Relaxed structures from a DFT study of Mg on Ga's site at the Ga core of the perfect 60° dislocation in GaAs (F-43m)

They can include metastable forms and reference structures, such as a clean host or a free molecule. Learned potentials proposed many of the starting structures, and made any amorphous part.

The defect in the dipole's cell (As288Ga287Mg, charge -1), relaxed in r2SCAN:
576
Lattice="18.9511 -19.7375 -0.8986 22.6495 19.7375 0.508 0 0 16.0337" pbc="T T T"
As 24.845 -0.395 -0.22
Mg 27.204 0.523 -0.236
As 23.024 -3.712 0.017
Ga 18.34 -2.88 0
Ga 25.312 -2.815 0.017
Ga 23.179 -6.168 0.145
As 16.103 -3.754 0.087
As 20.644 -16.858 0.21
Ga 23.025 -16.024 0.207
As 23.19 -13.557 0.237
As 25.609 -10.273 0.232
Ga 20.926 -9.452 0.224
As 20.874 -6.995 0.165
As 27.961 -6.919 0.21
Ga 16.268 -6.195 0.225
As 30.337 -3.442 0.206
Ga 16.119 -16.036 0.267
As 16.274 -13.581 0.327
Ga 25.555 -12.763 0.253
Ga 18.577 -12.741 0.266
As 18.622 -10.286 0.268
Ga 27.956 -9.435 0.272
Ga 30.305 -5.988 0.276
Ga 14.066 -9.483 0.387
As 14.012 -7.06 0.391
Ga 11.646 -3.018 0.418
As 11.139 -0.643 0.387
As 11.782 -10.294 0.512
Ga 32.862 -2.743 0.497
Ga 9.475 -6.368 0.622
As 7.162 -7.046 0.726
As 9.472 -3.986 0.746
As 40.427 -0.434 0.663
As 33.495 -0.317 0.73
Ga 35.902 0.442 0.689
As 36.458 2.867 0.837
Ga 5.17 -2.855 0.877
Ga 1.197 0.444 1.048
Ga 32.106 3.952 1.001
Ga 34.435 7.035 0.961
As 5.709 -0.439 1.074
Ga 8.135 0.33 1.069
As 8.823 2.743 1.139
As 29.873 3.071 1.137
As 32.122 6.346 1.058
Ga 27.556 7.082 1.238
Ga 29.813 10.284 1.165
Ga 11.359 3.45 1.266
As 11.316 6.001 1.252
Ga 13.654 6.92 1.328
As 13.66 9.44 1.278
As 27.521 9.502 1.259
Ga 16.004 10.27 1.35
Ga 25.331 13.591 1.341
Ga 25.444 3.765 1.363
As 18.407 6.15 1.407
As 25.303 6.209 1.357
Ga 20.714 6.981 1.4
As 20.669 9.444 1.376
Ga 22.972 10.287 1.35
As 23.026 12.743 1.38
As 16.065 12.758 1.356
Ga 18.424 13.557 1.397
As 25.503 16.044 1.42
As 14.446 -0.545 1.546
As 16.254 2.833 1.463
As 23.214 2.858 1.497
Ga 18.559 3.683 1.49
As 18.622 16.022 1.458
Ga 20.995 16.866 1.466
Ga 16.677 0.384 1.669
Ga 23.619 0.403 1.702
As 21.355 -0.437 1.761
As 28.36 -0.456 1.893
As 19.524 -3.716 2.027
Ga 21.8 -2.877 1.983
As 26.621 -3.654 2.06
Ga 14.934 -2.93 2.073
Ga 30.28 0.884 2.14
Ga 19.535 -16.021 2.222
Ga 22.039 -12.732 2.242
As 22.094 -10.268 2.23
Ga 24.425 -9.45 2.226
As 17.422 -7.013 2.229
As 24.391 -6.978 2.163
Ga 19.7 -6.17 2.16
Ga 26.717 -6.125 2.187
Ga 28.996 -2.804 2.197
As 17.199 -16.881 2.259
As 19.709 -13.563 2.263
Ga 15.181 -12.726 2.346
As 29.12 -10.319 2.296
Ga 17.484 -9.458 2.277
As 31.479 -6.893 2.313
As 15.2 -10.293 2.376
Ga 12.87 -6.266 2.413
As 12.751 -3.853 2.401
Ga 10.636 -9.524 2.539
Ga 33.854 -6.123 2.456
As 34.017 -3.638 2.504
As 10.613 -7.125 2.599
Ga 36.45 -2.861 2.569
As 36.968 -0.43 2.683
Ga 39.349 0.423 2.675
Ga 6.074 -6.206 2.755
Ga 8.461 -3.094 2.793
Ga 32.592 0.743 2.789
As 6.159 -3.774 2.856
Ga 35.462 3.796 2.859
As 35.541 6.216 2.943
As 2.27 -0.412 3.046
As 33.173 3.099 2.975
As 9.049 -0.728 3.096
Ga 4.649 0.438 3.076
As 5.204 2.865 3.107
Ga 7.653 3.621 3.138
Ga 30.988 7.109 3.085
As 30.962 9.513 3.145
Ga 28.749 3.892 3.152
As 7.76 6.112 3.163
As 28.712 6.304 3.222
Ga 10.14 6.891 3.235
As 12.669 2.704 3.309
As 24.108 9.467 3.35
Ga 12.49 10.317 3.261
Ga 26.392 10.31 3.279
As 26.425 12.746 3.329
Ga 13.147 0.233 3.429
As 26.588 2.893 3.388
Ga 14.991 3.632 3.424
As 14.88 6.119 3.356
As 21.882 6.159 3.411
Ga 17.209 6.963 3.397
Ga 24.157 7.018 3.361
As 17.181 9.442 3.362
Ga 19.51 10.263 3.38
As 19.572 12.73 3.398
Ga 21.9 13.568 3.394
Ga 24.432 16.892 3.44
As 19.767 2.858 3.521
Ga 22.046 3.699 3.48
As 22.097 16.026 3.46
As 17.894 -0.447 3.725
Ga 20.154 0.409 3.717
Ga 27.064 0.47 3.739
As 24.827 -0.437 3.774
As 23.022 -3.707 4.021
Ga 18.339 -2.881 4.008
Ga 25.333 -2.869 4.016
Ga 23.184 -6.168 4.15
As 16.102 -3.755 4.096
As 20.644 -16.858 4.219
Ga 23.024 -16.024 4.216
As 23.19 -13.557 4.245
As 25.608 -10.275 4.241
Ga 20.928 -9.451 4.232
As 20.876 -6.991 4.173
As 27.961 -6.923 4.217
Ga 16.268 -6.195 4.233
As 30.364 -3.479 4.241
Ga 16.119 -16.035 4.276
As 16.275 -13.581 4.335
Ga 25.554 -12.765 4.261
Ga 18.578 -12.74 4.275
As 18.624 -10.284 4.276
Ga 27.955 -9.439 4.281
Ga 30.311 -6.016 4.301
Ga 14.067 -9.481 4.396
As 14.012 -7.059 4.4
Ga 11.645 -3.019 4.426
As 11.139 -0.645 4.395
As 11.783 -10.29 4.52
Ga 32.888 -2.747 4.511
Ga 9.473 -6.371 4.63
As 7.161 -7.051 4.734
As 40.425 -0.432 4.671
As 33.513 -0.321 4.747
Ga 35.917 0.442 4.704
As 9.471 -3.988 4.754
As 36.458 2.869 4.844
Ga 5.17 -2.855 4.885
Ga 32.132 3.966 5.014
Ga 34.439 7.041 4.969
As 5.709 -0.439 5.082
Ga 8.135 0.33 5.077
Ga 1.196 0.445 5.056
As 8.822 2.743 5.148
As 29.896 3.105 5.145
As 32.126 6.356 5.067
Ga 27.559 7.069 5.244
Ga 29.811 10.277 5.171
Ga 11.358 3.449 5.274
As 11.316 6 5.26
Ga 13.653 6.919 5.336
As 13.659 9.44 5.286
As 27.52 9.492 5.264
Ga 25.331 13.592 5.349
Ga 25.451 3.728 5.393
As 18.405 6.15 5.416
As 25.312 6.18 5.352
Ga 20.712 6.979 5.409
As 20.669 9.443 5.384
Ga 16.003 10.269 5.358
Ga 22.971 10.287 5.36
As 23.026 12.743 5.389
As 16.066 12.758 5.364
Ga 18.425 13.558 5.405
As 25.503 16.044 5.428
As 16.254 2.832 5.472
As 23.211 2.855 5.505
Ga 18.558 3.683 5.499
As 18.622 16.023 5.466
Ga 20.995 16.868 5.473
As 14.444 -0.545 5.556
Ga 16.674 0.383 5.68
Ga 23.628 0.413 5.735
As 21.366 -0.441 5.761
As 28.273 -0.363 5.81
As 19.524 -3.716 6.035
Ga 21.802 -2.882 5.995
As 26.609 -3.658 6.076
Ga 14.934 -2.93 6.082
Ga 28.955 -2.774 6.147
Ga 30.265 0.903 6.082
Ga 19.535 -16.02 6.231
As 22.094 -10.267 6.239
Ga 24.425 -9.45 6.235
As 17.422 -7.013 6.238
As 24.392 -6.976 6.172
Ga 19.701 -6.17 6.169
Ga 26.721 -6.136 6.198
As 17.199 -16.88 6.268
As 19.71 -13.562 6.272
Ga 22.04 -12.732 6.25
As 29.12 -10.322 6.305
Ga 17.483 -9.459 6.285
As 31.485 -6.905 6.33
Ga 15.179 -12.729 6.354
As 15.199 -10.294 6.384
Ga 12.87 -6.265 6.422
As 12.751 -3.853 6.41
Ga 10.636 -9.523 6.548
Ga 33.859 -6.127 6.466
As 34.023 -3.641 6.521
As 10.613 -7.124 6.607
Ga 36.456 -2.863 6.58
As 36.975 -0.431 6.697
Ga 39.354 0.423 6.687
Ga 6.073 -6.208 6.762
Ga 8.461 -3.095 6.801
Ga 32.572 0.729 6.789
As 6.158 -3.776 6.864
Ga 35.459 3.789 6.87
As 33.169 3.086 6.988
As 35.538 6.212 6.952
As 9.049 -0.728 7.104
As 2.271 -0.412 7.054
Ga 4.649 0.438 7.084
As 5.204 2.865 7.116
Ga 7.653 3.62 7.147
Ga 30.992 7.112 7.096
Ga 28.757 3.896 7.173
As 7.76 6.112 7.171
As 28.714 6.307 7.233
Ga 10.14 6.888 7.244
As 30.962 9.515 7.154
As 12.667 2.703 7.317
Ga 12.493 10.307 7.274
Ga 26.392 10.305 7.284
As 26.425 12.742 7.335
Ga 13.144 0.232 7.437
As 26.592 2.909 7.419
Ga 14.99 3.632 7.432
As 14.879 6.117 7.363
As 21.883 6.156 7.417
Ga 17.207 6.963 7.406
Ga 24.163 7.001 7.362
As 17.18 9.441 7.37
As 24.111 9.454 7.352
Ga 19.509 10.263 7.387
As 19.573 12.73 7.405
Ga 21.899 13.572 7.401
Ga 24.432 16.893 7.448
As 19.769 2.856 7.528
Ga 22.047 3.697 7.497
As 22.097 16.029 7.467
As 17.902 -0.446 7.73
Ga 20.165 0.408 7.725
Ga 27.046 0.494 7.744
As 24.822 -0.433 7.794
As 23.02 -3.707 8.033
Ga 18.34 -2.88 8.017
Ga 25.329 -2.867 8.037
As 16.103 -3.754 8.104
As 20.645 -16.857 8.227
Ga 23.025 -16.023 8.224
As 25.609 -10.274 8.25
Ga 20.929 -9.45 8.241
As 20.877 -6.99 8.182
As 27.961 -6.923 8.229
Ga 16.269 -6.194 8.242
Ga 23.185 -6.169 8.161
As 30.342 -3.443 8.219
Ga 16.119 -16.035 8.286
As 16.274 -13.58 8.344
As 23.19 -13.557 8.254
Ga 25.555 -12.764 8.27
Ga 18.578 -12.739 8.283
As 18.624 -10.284 8.285
Ga 27.956 -9.44 8.291
Ga 30.305 -5.998 8.297
Ga 14.068 -9.48 8.404
As 14.012 -7.058 8.408
Ga 11.645 -3.019 8.435
As 11.137 -0.644 8.405
As 11.784 -10.289 8.529
Ga 32.879 -2.74 8.516
Ga 9.473 -6.37 8.639
As 7.161 -7.05 8.742
As 40.431 -0.434 8.68
Ga 35.91 0.444 8.711
As 9.471 -3.988 8.763
As 33.5 -0.316 8.754
Ga 5.17 -2.855 8.893
As 36.457 2.869 8.855
Ga 32.132 3.966 9.026
Ga 34.44 7.042 8.978
As 5.709 -0.439 9.09
Ga 8.135 0.33 9.085
Ga 1.2 0.445 9.065
As 32.128 6.357 9.078
As 8.822 2.743 9.156
As 29.897 3.11 9.164
Ga 29.812 10.28 9.181
Ga 11.359 3.448 9.283
As 11.316 5.999 9.269
Ga 13.655 6.914 9.345
Ga 27.559 7.073 9.256
As 13.663 9.432 9.295
As 27.52 9.495 9.272
Ga 25.451 3.737 9.427
As 18.405 6.15 9.422
As 25.31 6.187 9.364
Ga 20.712 6.979 9.416
As 20.669 9.443 9.39
Ga 16.005 10.266 9.367
Ga 22.97 10.29 9.358
As 23.026 12.745 9.392
As 16.069 12.754 9.373
Ga 18.427 13.556 9.414
Ga 25.331 13.591 9.355
As 25.503 16.044 9.436
As 16.253 2.832 9.478
As 23.212 2.858 9.52
Ga 18.557 3.683 9.507
As 18.627 16.02 9.476
Ga 20.998 16.867 9.483
As 14.445 -0.545 9.562
Ga 16.676 0.383 9.686
As 21.367 -0.439 9.772
As 28.27 -0.36 9.781
Ga 23.628 0.417 9.764
As 19.524 -3.715 10.044
Ga 21.802 -2.879 10.01
As 26.608 -3.656 10.089
Ga 14.934 -2.93 10.091
Ga 30.261 0.901 10.088
Ga 19.535 -16.02 10.239
As 22.094 -10.266 10.247
Ga 24.425 -9.45 10.244
As 17.423 -7.012 10.246
As 24.392 -6.975 10.183
Ga 19.702 -6.169 10.178
Ga 26.721 -6.134 10.21
Ga 28.954 -2.772 10.151
As 17.199 -16.881 10.276
As 19.709 -13.562 10.28
Ga 22.04 -12.731 10.259
As 29.12 -10.321 10.314
Ga 17.484 -9.458 10.294
As 31.485 -6.905 10.324
Ga 15.179 -12.729 10.363
As 15.199 -10.294 10.393
Ga 12.87 -6.264 10.43
As 12.751 -3.852 10.418
Ga 33.858 -6.127 10.471
As 34.022 -3.642 10.522
Ga 10.637 -9.521 10.556
As 10.614 -7.123 10.616
Ga 36.454 -2.863 10.585
As 36.976 -0.432 10.699
Ga 39.354 0.423 10.692
Ga 6.074 -6.205 10.771
Ga 8.462 -3.094 10.809
Ga 32.567 0.729 10.807
As 6.159 -3.774 10.872
Ga 35.455 3.788 10.881
As 33.165 3.087 11.002
As 35.538 6.211 10.961
As 9.049 -0.727 11.112
As 2.272 -0.413 11.063
Ga 4.65 0.438 11.093
As 5.205 2.865 11.124
Ga 30.99 7.115 11.106
Ga 7.653 3.62 11.155
Ga 28.758 3.901 11.194
As 7.76 6.112 11.18
As 28.713 6.312 11.243
As 30.963 9.517 11.163
As 12.669 2.704 11.326
Ga 10.14 6.889 11.252
Ga 12.493 10.308 11.275
Ga 26.393 10.309 11.292
As 26.425 12.746 11.343
Ga 13.147 0.233 11.445
As 26.591 2.917 11.441
Ga 14.992 3.632 11.441
As 14.881 6.117 11.373
As 21.881 6.159 11.423
Ga 17.209 6.962 11.415
Ga 24.151 7.03 11.359
As 17.182 9.44 11.379
As 24.106 9.474 11.354
Ga 19.511 10.263 11.396
As 19.574 12.729 11.415
Ga 21.901 13.567 11.41
As 19.764 2.857 11.535
Ga 22.041 3.698 11.512
As 22.098 16.026 11.477
Ga 24.433 16.892 11.457
As 17.897 -0.446 11.737
Ga 20.159 0.409 11.735
Ga 27.058 0.49 11.741
As 24.828 -0.426 11.813
As 23.023 -3.702 12.045
Ga 18.34 -2.879 12.027
As 16.103 -3.753 12.113
Ga 25.332 -2.859 12.054
As 20.645 -16.858 12.235
Ga 23.025 -16.024 12.232
Ga 20.929 -9.449 12.25
As 20.877 -6.989 12.191
As 27.961 -6.921 12.238
Ga 23.185 -6.165 12.172
As 30.356 -3.474 12.212
Ga 16.118 -16.036 12.294
As 23.19 -13.557 12.262
Ga 25.554 -12.764 12.278
Ga 18.578 -12.739 12.292
As 18.624 -10.284 12.293
As 25.608 -10.275 12.258
Ga 27.955 -9.437 12.299
Ga 16.269 -6.193 12.25
Ga 30.312 -6.01 12.295
As 16.274 -13.581 12.353
Ga 14.069 -9.479 12.412
As 14.013 -7.057 12.417
Ga 11.646 -3.017 12.444
As 11.139 -0.643 12.412
As 11.785 -10.287 12.537
Ga 32.88 -2.746 12.519
Ga 9.475 -6.368 12.647
As 40.427 -0.434 12.689
Ga 35.915 0.44 12.713
As 7.162 -7.046 12.75
As 9.472 -3.986 12.771
As 33.514 -0.323 12.759
Ga 5.17 -2.855 12.902
As 36.458 2.867 12.864
Ga 32.126 3.972 13.04
Ga 34.441 7.044 12.986
As 5.71 -0.439 13.099
Ga 8.136 0.331 13.094
Ga 1.197 0.444 13.073
As 32.13 6.363 13.087
As 8.823 2.743 13.165
As 29.891 3.126 13.188
Ga 29.813 10.284 13.189
Ga 11.36 3.449 13.292
As 11.316 6 13.277
Ga 27.559 7.08 13.267
As 13.66 9.439 13.303
As 27.522 9.502 13.281
Ga 25.428 3.801 13.424
As 18.407 6.15 13.432
As 25.296 6.232 13.354
Ga 13.655 6.919 13.354
Ga 20.715 6.981 13.426
As 20.67 9.444 13.4
Ga 16.004 10.269 13.375
Ga 22.972 10.287 13.374
As 23.027 12.743 13.405
As 16.066 12.757 13.381
Ga 18.425 13.557 13.422
Ga 25.332 13.591 13.365
As 25.503 16.044 13.445
As 16.254 2.833 13.488
As 23.212 2.858 13.521
Ga 18.559 3.683 13.517
As 18.622 16.022 13.484
Ga 20.995 16.866 13.491
As 14.446 -0.543 13.571
As 28.365 -0.402 13.691
Ga 16.677 0.384 13.695
As 21.365 -0.432 13.773
Ga 23.635 0.409 13.801
Ga 21.802 -2.872 14.021
Ga 30.29 0.875 14.002
As 19.526 -3.714 14.052
As 26.611 -3.645 14.104
Ga 14.935 -2.929 14.099
Ga 28.969 -2.772 14.125
Ga 19.535 -16.021 14.247
As 24.393 -6.974 14.191
Ga 19.701 -6.168 14.187
Ga 26.719 -6.121 14.217
As 17.199 -16.882 14.284
As 19.71 -13.563 14.288
Ga 22.04 -12.731 14.267
As 22.094 -10.267 14.256
As 29.12 -10.32 14.322
Ga 17.483 -9.458 14.303
Ga 24.425 -9.448 14.252
As 17.422 -7.012 14.254
As 31.48 -6.896 14.338
Ga 15.178 -12.728 14.371
As 15.199 -10.294 14.401
Ga 12.873 -6.262 14.439
As 12.752 -3.85 14.427
Ga 33.855 -6.123 14.481
As 34.015 -3.638 14.535
Ga 10.641 -9.516 14.565
As 10.616 -7.118 14.624
Ga 36.449 -2.862 14.595
As 36.97 -0.431 14.71
Ga 39.35 0.422 14.702
Ga 6.074 -6.205 14.78
Ga 8.462 -3.094 14.818
Ga 32.558 0.729 14.799
As 6.159 -3.774 14.881
Ga 35.455 3.789 14.888
As 33.169 3.083 15.006
As 35.538 6.212 14.969
As 9.049 -0.727 15.121
As 2.271 -0.412 15.071
Ga 4.649 0.438 15.102
As 5.204 2.865 15.133
Ga 30.997 7.128 15.114
Ga 7.654 3.621 15.163
Ga 28.71 3.923 15.194
As 7.761 6.112 15.188
As 30.968 9.528 15.172
As 12.669 2.704 15.334
As 28.724 6.331 15.255
Ga 10.141 6.89 15.26
Ga 12.491 10.316 15.287
Ga 26.393 10.309 15.303
As 26.543 2.973 15.388
Ga 14.991 3.633 15.449
As 14.881 6.119 15.381
As 21.882 6.16 15.434
Ga 17.21 6.963 15.423
Ga 24.158 7.016 15.383
As 17.181 9.442 15.388
As 24.109 9.466 15.371
Ga 19.51 10.263 15.405
As 19.572 12.73 15.424
As 26.425 12.746 15.353
Ga 21.9 13.568 15.419
Ga 13.147 0.233 15.454
As 19.769 2.857 15.545
Ga 22.048 3.7 15.512
As 22.097 16.026 15.485
Ga 24.432 16.892 15.465
As 17.9 -0.445 15.747
Ga 20.164 0.408 15.74
